Relaxed surfaces of Zn2GeO4 (R-3)

Miller indices refer to the conventional cell with roughly a = 14.3 Å, c = 9.6 Å. A slab's termination, or an adsorbate's site, needn't be the most stable one. Unless it was free, the lattice is the bulk crystal's, which may come from another functional.

A (21-31) slab (18 Ge, 72 O and 36 Zn atoms), relaxed in r2SCAN:
126
Lattice="8.8168 0 0 0.7245 15.1018 0 0 0 26.2578" pbc="T T F"
O 1.568 1.249 7.309
O 2.701 8.082 7.331
O 5.569 8.503 7.468
O 8.999 12.953 7.472
O 8.493 3.427 7.566
Zn 1.29 14.502 7.615
Zn 3.356 1.627 7.709
O 4.788 2.788 7.666
Zn 2.353 6.413 7.897
O 8.701 8.563 7.948
Zn 7.077 9.455 7.892
O 2.944 13.397 8.055
Ge 4.053 8.668 8.248
Zn 2.348 11.578 8.306
Ge 0.429 2.125 8.389
Zn 7.782 4.885 8.407
O 3.078 4.838 8.543
O 3.779 10.372 8.7
O 6.896 11.2 8.705
O 8.353 0.669 8.788
Ge 4.654 4.053 8.821
O 6.002 5.214 8.948
Ge 8.322 12.228 8.897
O 0.499 6.037 9.004
O 3.586 0.47 9.28
Ge 8.892 7.76 9.442
O 0.856 11.189 9.394
Ge 3.572 14.023 9.577
O 4.139 7.638 9.736
Zn 5.224 11.169 9.751
O 1.139 2.804 9.899
Zn 1.729 4.617 9.974
Zn 5.783 6.756 10.213
O 7.975 13.344 10.219
O 4.793 12.986 10.286
O 7.381 7.832 10.377
O 4.48 3.398 10.459
O 1.292 8.364 10.548
Zn 9.227 14.796 10.46
O 2.208 14.01 10.697
Zn 4.081 1.542 10.807
Zn 1.252 10.245 11.025
Zn 2.885 7.457 11.211
Zn 6.335 13.719 11.198
O 5.396 10.138 11.419
O 2.336 5.602 11.491
O 5.512 0.515 11.638
Zn 0.966 2.2 11.8
Zn 7.072 9.186 11.752
O 8.29 0.992 11.873
O 2.763 11.031 11.962
O 2.664 1.327 12.114
Zn 5.069 4.152 12.147
O 5.667 6.012 12.087
O 8.439 10.535 12.069
Zn 2.413 12.907 12.302
Ge 4.103 10.081 12.61
Ge 6.736 1.235 12.655
O 3.518 8.434 12.778
O 6.66 12.716 12.833
O 6.469 2.958 12.881
O 0.761 3.77 12.979
Ge 2.115 4.892 13.097
Ge 8.151 11.867 13.161
O 0.688 12.989 13.279
O 3.606 4.043 13.425
O 3.796 13.801 13.377
O 6.747 8.325 13.48
Ge 2.806 0.422 13.603
Ge 6.163 6.678 13.647
Zn 7.853 3.852 13.955
O 6.877 0.33 14.144
Zn 5.197 12.607 14.111
O 1.827 6.224 14.189
O 4.599 10.747 14.17
O 7.502 5.728 14.296
O 1.251 0.665 14.385
Zn 3.193 7.573 14.505
Zn 9.299 14.559 14.458
O 4.029 1.142 14.62
O 4.87 6.621 14.839
O 7.93 11.157 14.766
Zn 7.381 9.302 15.047
Zn 3.931 3.04 15.06
Zn 9.014 6.514 15.232
Zn 5.46 0.115 15.451
O 8.058 2.749 15.561
O 8.974 8.395 15.709
Zn 1.038 1.963 15.798
O 5.786 13.361 15.799
O 2.884 8.927 15.881
O 2.291 3.415 16.038
O 5.473 3.773 15.972
Zn 4.483 10.003 16.044
Zn 8.537 12.142 16.284
O 9.127 13.955 16.358
Zn 5.042 5.59 16.506
O 6.127 9.122 16.522
Ge 6.694 2.736 16.681
Ge 1.374 8.999 16.816
O 0.593 5.57 16.864
O 5.955 1.187 16.978
O 0.95 10.722 17.254
O 4.264 11.546 17.309
Ge 1.944 4.531 17.36
Ge 5.612 12.706 17.437
O 1.188 0.988 17.47
O 3.37 5.559 17.553
O 6.487 6.387 17.558
O 7.187 11.921 17.715
Zn 2.483 11.874 17.851
Ge 1.02 14.634 17.869
Zn 7.918 5.181 17.952
Ge 6.213 8.091 18.01
O 7.321 3.362 18.203
O 1.565 8.196 18.309
Zn 3.189 7.305 18.366
Zn 7.913 10.346 18.361
Zn 6.185 0.03 18.549
Zn 0.159 2.257 18.642
O 5.478 13.971 18.591
O 1.773 13.332 18.692
O 1.267 3.806 18.786
O 4.697 8.256 18.789
O 7.973 0.408 18.949
O 7.565 8.677 18.927

A (3-1-21) slab (18 Ge, 72 O and 36 Zn atoms), relaxed in r2SCAN:
126
Lattice="8.8168 0 0 -0.7245 15.1018 0 0 0 26.3835" pbc="T T F"
O 8.156 4.291 6.944
O 3.287 0.597 7.183
O 5.705 9.285 7.197
O 2.668 9.63 7.375
Zn 2.013 1.975 7.476
Zn 7.901 5.983 7.569
Zn 4.726 1.965 7.774
O 3.349 3.275 7.972
Zn 1.874 8.066 8.037
Ge 4.209 9.217 8.044
O 6.538 2.216 8.192
O 0.163 7.459 8.187
Ge 7.966 3.246 8.301
Zn 6.657 10.466 8.261
O 3.293 13.002 8.294
O 0.421 2.018 8.375
O 6.966 12.256 8.423
Ge 2.762 14.575 8.57
O 3.683 7.6 8.654
O 6.659 6.74 8.836
O 4.658 0.588 9.393
O 1.893 5.112 9.525
Zn 6.541 0.813 9.551
Ge 3.143 3.967 9.607
Zn 4.887 6.537 9.619
Ge 7.875 7.779 9.575
O 4.568 10.169 9.562
O 1.414 14.639 9.718
O 7.217 14.756 9.707
O 7.882 4.094 9.848
O 7.575 9.472 9.762
Zn 3.824 11.942 9.771
Zn 0.7 0.766 9.89
Ge 6.875 13.045 9.933
O 4.708 4.651 10.017
Zn 0.462 5.233 10.748
O 5.28 12.967 10.689
O 2.896 2.624 10.77
Zn 6.267 3.966 10.91
O -0.249 7.032 11.006
O 8.124 12.478 11.055
Zn 1.103 13.269 11.107
Zn 4.244 1.329 11.186
O 2.441 11.871 11.242
O 5.448 7.487 11.292
Zn 4.893 9.38 11.296
O 6.205 1.973 11.356
Zn 7.905 10.581 11.358
O 0.169 1.636 11.521
O 0.637 9.803 12.193
Zn 1.624 2.635 12.299
O 6.246 10.317 12.349
Ge 7.515 1.344 12.423
Zn 4.861 13.701 12.426
O 1.102 4.47 12.481
Ge 2.129 10.689 12.51
O 3.431 15.039 12.463
O 6.414 5.021 12.562
O 3.406 9.493 12.591
Zn 0.158 8.011 12.705
Ge 6.001 6.739 12.764
O 0.801 14.243 12.796
O 6.48 14.787 12.821
O 1.613 7.037 13.562
O 7.291 7.581 13.587
Ge 2.091 15.085 13.62
Zn 7.934 13.814 13.679
O 2.403 1.702 13.822
O 4.686 12.331 13.792
O 7.715 2.252 13.902
O 4.661 6.785 13.921
Ge 5.963 11.135 13.873
Ge 1.302 5.378 13.961
Zn 3.231 8.123 13.957
O 1.847 11.507 14.034
Zn 7.193 4.087 14.085
O 7.455 12.021 14.191
O -0.169 5.086 14.863
O 2.612 4.75 15.028
Zn 0.188 11.243 15.025
O 5.651 9.954 15.141
Zn 3.199 12.444 15.088
O 2.644 14.337 15.091
Zn 4.573 5.393 15.198
Zn 6.989 8.555 15.277
O -0.032 9.346 15.329
O -0.476 14.792 15.378
Zn 2.549 2.757 15.473
Zn 8.355 1.489 15.635
O 5.921 4.099 15.614
O 2.813 8.857 15.695
O 4.109 2.072 16.366
O 0.935 2.629 16.535
Zn 8.117 5.956 16.494
Ge 1.218 8.779 16.451
Zn 4.268 9.882 16.612
O 0.517 12.352 16.621
O 0.876 7.068 16.677
O 6.678 7.185 16.666
Zn 3.93 0.186 16.765
Ge 5.674 2.756 16.776
Zn 2.276 5.909 16.832
O 3.525 11.656 16.821
Ge 0.217 14.045 16.809
O 6.924 1.61 16.859
O 4.159 6.134 16.991
O 1.434 15.084 17.547
O 4.409 14.224 17.729
Ge 5.33 7.25 17.813
O 8.396 4.704 18.008
O 1.126 9.568 17.96
Ge 0.85 3.476 18.083
O 4.799 8.822 18.089
Zn 1.435 11.358 18.122
O 2.279 4.506 18.192
O 7.929 14.365 18.197
Ge 3.883 12.607 18.339
Zn 6.218 13.759 18.347
O 5.468 3.447 18.412
Zn 4.091 4.758 18.61
Zn 0.916 0.739 18.815
Zn 6.804 4.747 18.908
O 5.424 12.194 19.009
O 5.53 6.125 19.201
O 2.387 12.539 19.187
O 0.66 2.431 19.44
